Relaxed surfaces of Ti3Nb2MoB4 (Amm2)

Miller indices refer to the conventional cell with roughly a = 3.2 Å, b = 8.6 Å, c = 8.6 Å. A slab's termination, or an adsorbate's site, needn't be the most stable one. Unless it was free, the lattice is the bulk crystal's, which may come from another functional.

A (122) slab (16 B, 4 Mo, 8 Nb and 12 Ti atoms), relaxed in r2SCAN with the first 20 atoms held:
40
Lattice="6.0667 0 0 0.0281 8.8454 0 0 0 22.354" pbc="T T F"
B 4.741 4.924 6.248
B 0.429 0.479 6.272
Nb 5.286 7.321 6.34
Ti 5.937 2.863 6.378
Ti 4.08 0.915 6.531
Ti 1.025 5.451 6.521
B 1.707 1.399 6.998
Nb 3.027 3.493 6.975
B 3.44 5.882 7.007
Mo 2.099 7.906 7.044
B 4.729 2.597 8.347
B 0.447 7.021 8.348
Ti 6.04 0.523 8.492
Nb 5.176 4.963 8.511
Ti 1.058 3.055 8.833
Ti 4.079 7.459 8.814
Nb 2.985 1.125 9.132
Mo 2.145 5.549 9.133
B 3.427 3.494 9.299
B 1.715 7.886 9.266
B 4.732 0.249 10.566
B 0.434 4.683 10.557
Ti 6.06 7.026 10.74
Nb 5.179 2.622 10.751
Ti 1.069 0.686 11.06
Ti 4.082 5.093 11.057
Mo 2.132 3.197 11.28
Nb 3.014 7.6 11.291
B 3.419 1.165 11.483
B 1.719 5.56 11.481
B 0.436 2.307 12.841
Ti 0.06 4.661 12.837
Nb 5.113 0.257 12.872
B 4.732 6.757 12.865
Ti 3.994 2.752 13.298
Ti 1.14 7.199 13.332
Mo 2.241 0.872 13.374
Nb 2.881 5.291 13.488
B 1.71 3.183 13.565
B 3.422 7.679 13.59

A (122) slab with CO added as an adsorbate (16 B, 1 C, 4 Mo, 8 Nb, 1 O and 12 Ti atoms), relaxed in r2SCAN with the first 20 atoms held:
42
Lattice="6.0667 0 0 0.0281 8.8454 0 0 0 22.354" pbc="T T F"
B 3.425 7.686 6.237
B 1.709 3.192 6.263
Nb 2.887 5.301 6.365
Mo 2.239 0.881 6.464
Ti 4.005 2.759 6.545
Ti 1.129 7.206 6.516
Nb 5.124 0.268 6.975
B 0.439 2.316 7.013
Ti 0.052 4.671 7.018
B 4.734 6.763 6.988
B 3.427 1.152 8.347
B 1.715 5.544 8.38
Mo 2.145 3.206 8.514
Nb 3.013 7.628 8.515
Ti 1.058 0.713 8.814
Ti 4.079 5.117 8.833
Nb 5.176 2.621 9.135
Ti 6.069 7.026 9.154
B 4.729 0.255 9.299
B 0.447 4.678 9.299
B 3.422 3.504 10.557
B 1.692 7.897 10.555
Nb 2.977 1.131 10.731
Mo 2.175 5.538 10.717
Ti 1.044 3.082 11.02
Ti 4.108 7.474 11.051
Nb 5.195 4.996 11.298
Ti 6.01 0.546 11.465
B 4.712 2.594 11.532
B 0.433 7.009 11.496
B 1.668 1.549 12.673
Mo 2.15 7.81 12.747
B 3.487 5.895 12.826
Nb 3.042 3.554 12.875
Ti 1.064 5.448 13.316
Ti 3.713 0.941 13.485
Ti 5.881 2.809 13.519
Nb 5.314 7.373 13.526
B 4.81 4.975 13.593
B 0.933 0.514 13.772
C 5.628 0.831 14.304
O 4.743 0.021 14.98

A (122) slab with CO added as an adsorbate (16 B, 1 C, 4 Mo, 8 Nb, 1 O and 12 Ti atoms), relaxed in r2SCAN with the first 20 atoms held:
42
Lattice="6.0667 0 0 0.0281 8.8454 0 0 0 22.354" pbc="T T F"
B 3.425 7.686 6.237
B 1.709 3.192 6.263
Nb 2.887 5.301 6.365
Mo 2.239 0.881 6.464
Ti 4.005 2.759 6.545
Ti 1.129 7.206 6.516
Nb 5.124 0.268 6.975
B 0.439 2.316 7.013
Ti 0.052 4.671 7.018
B 4.734 6.763 6.988
B 3.427 1.152 8.347
B 1.715 5.544 8.38
Mo 2.145 3.206 8.514
Nb 3.013 7.628 8.515
Ti 1.058 0.713 8.814
Ti 4.079 5.117 8.833
Nb 5.176 2.621 9.135
Ti 6.069 7.026 9.154
B 4.729 0.255 9.299
B 0.447 4.678 9.299
B 3.446 3.502 10.545
B 1.711 7.89 10.56
Nb 2.974 1.117 10.719
Mo 2.166 5.541 10.731
Ti 1.061 3.058 11.042
Ti 4.116 7.473 10.996
Ti 6.014 0.536 11.301
Nb 5.201 4.943 11.443
B 4.73 2.57 11.526
B 0.448 6.991 11.504
B 3.429 6.003 12.634
B 1.639 1.397 12.834
Nb 2.968 3.345 12.834
Mo 2.088 7.95 12.776
Ti 4.045 0.93 13.339
Ti 1.394 5.446 13.445
B 0.345 0.48 13.546
Ti 5.951 2.88 13.524
Nb 5.317 7.277 13.489
B 4.123 5.01 13.806
C 5.549 5.173 14.191
O 0.385 4.363 14.837

A (122) slab (16 B, 4 Mo, 8 Nb and 12 Ti atoms), relaxed in r2SCAN with the first 20 atoms held:
40
Lattice="6.0667 0 0 0.0281 8.8454 0 0 0 22.354" pbc="T T F"
B 3.425 7.686 6.237
B 1.709 3.192 6.263
Nb 2.887 5.301 6.365
Mo 2.239 0.881 6.464
Ti 4.005 2.759 6.545
Ti 1.129 7.206 6.516
Nb 5.124 0.268 6.975
B 0.439 2.316 7.013
Ti 0.052 4.671 7.018
B 4.734 6.763 6.988
B 3.427 1.152 8.347
B 1.715 5.544 8.38
Mo 2.145 3.206 8.514
Nb 3.013 7.628 8.515
Ti 1.058 0.713 8.814
Ti 4.079 5.117 8.833
Nb 5.176 2.621 9.135
Ti 6.069 7.026 9.154
B 4.729 0.255 9.299
B 0.447 4.678 9.299
B 3.423 3.503 10.561
B 1.708 7.89 10.569
Nb 2.978 1.129 10.741
Mo 2.162 5.551 10.748
Ti 1.062 3.077 11.048
Ti 4.091 7.471 11.055
Ti 6.028 0.542 11.311
Nb 5.18 4.979 11.306
B 4.727 2.583 11.522
B 0.432 7.003 11.495
B 1.701 1.405 12.85
B 3.442 5.889 12.841
Mo 2.084 7.916 12.8
Nb 3.035 3.505 12.883
Ti 4.082 0.917 13.317
Ti 1.022 5.461 13.328
Ti 5.932 2.871 13.479
Nb 5.288 7.327 13.507
B 0.415 0.491 13.554
B 4.749 4.933 13.586

A (122) slab (16 B, 4 Mo, 8 Nb and 12 Ti atoms), relaxed in HSE06+D4 with the first 20 atoms held:
40
Lattice="6.0667 0 0 0.0281 8.8454 0 0 0 22.354" pbc="T T F"
B 3.425 7.686 6.237
B 1.709 3.192 6.263
Nb 2.887 5.301 6.365
Mo 2.239 0.881 6.464
Ti 4.005 2.759 6.545
Ti 1.129 7.206 6.516
Nb 5.124 0.268 6.975
B 0.439 2.316 7.013
Ti 0.052 4.671 7.018
B 4.734 6.763 6.988
B 3.427 1.152 8.347
B 1.715 5.544 8.38
Mo 2.145 3.206 8.514
Nb 3.013 7.628 8.515
Ti 1.058 0.713 8.814
Ti 4.079 5.117 8.833
Nb 5.176 2.621 9.135
Ti 6.069 7.026 9.154
B 4.729 0.255 9.299
B 0.447 4.678 9.299
B 3.419 3.502 10.525
B 1.716 7.887 10.538
Nb 2.984 1.129 10.711
Mo 2.16 5.549 10.724
Ti 1.067 3.077 11.011
Ti 4.093 7.465 11.028
Ti 6.035 0.534 11.275
Nb 5.173 4.966 11.271
B 4.729 2.574 11.493
B 0.431 6.988 11.461
Mo 2.079 7.914 12.748
B 1.705 1.394 12.778
Nb 3.038 3.503 12.83
B 3.446 5.879 12.77
Ti 4.082 0.907 13.263
Ti 1.018 5.456 13.277
Ti 5.936 2.858 13.423
B 0.419 0.471 13.487
B 4.753 4.904 13.525
Nb 5.289 7.313 13.453

A (122) slab with CO added as an adsorbate (16 B, 1 C, 4 Mo, 8 Nb, 1 O and 12 Ti atoms), relaxed in HSE06+D4 with the first 20 atoms held:
42
Lattice="6.0667 0 0 0.0281 8.8454 0 0 0 22.354" pbc="T T F"
B 3.425 7.686 6.237
B 1.709 3.192 6.263
Nb 2.887 5.301 6.365
Mo 2.239 0.881 6.464
Ti 4.005 2.759 6.545
Ti 1.129 7.206 6.516
Nb 5.124 0.268 6.975
B 0.439 2.316 7.013
Ti 0.052 4.671 7.018
B 4.734 6.763 6.988
B 3.427 1.152 8.347
B 1.715 5.544 8.38
Mo 2.145 3.206 8.514
Nb 3.013 7.628 8.515
Ti 1.058 0.713 8.814
Ti 4.079 5.117 8.833
Nb 5.176 2.621 9.135
Ti 6.069 7.026 9.154
B 4.729 0.255 9.299
B 0.447 4.678 9.299
B 3.42 3.505 10.524
B 1.694 7.901 10.524
Nb 2.984 1.13 10.701
Mo 2.175 5.536 10.691
Ti 1.054 3.081 10.984
Ti 4.11 7.473 11.017
Nb 5.192 4.989 11.261
Ti 6.014 0.545 11.447
B 4.715 2.589 11.503
B 0.43 7.004 11.461
B 1.683 1.548 12.615
B 3.489 5.891 12.74
Mo 2.153 7.809 12.692
Nb 3.051 3.56 12.823
Ti 1.061 5.454 13.258
Ti 3.727 0.934 13.408
Ti 5.891 2.793 13.459
B 4.822 4.955 13.526
Nb 5.319 7.368 13.465
B 0.949 0.506 13.711
C 5.629 0.815 14.196
O 4.741 0.017 14.884
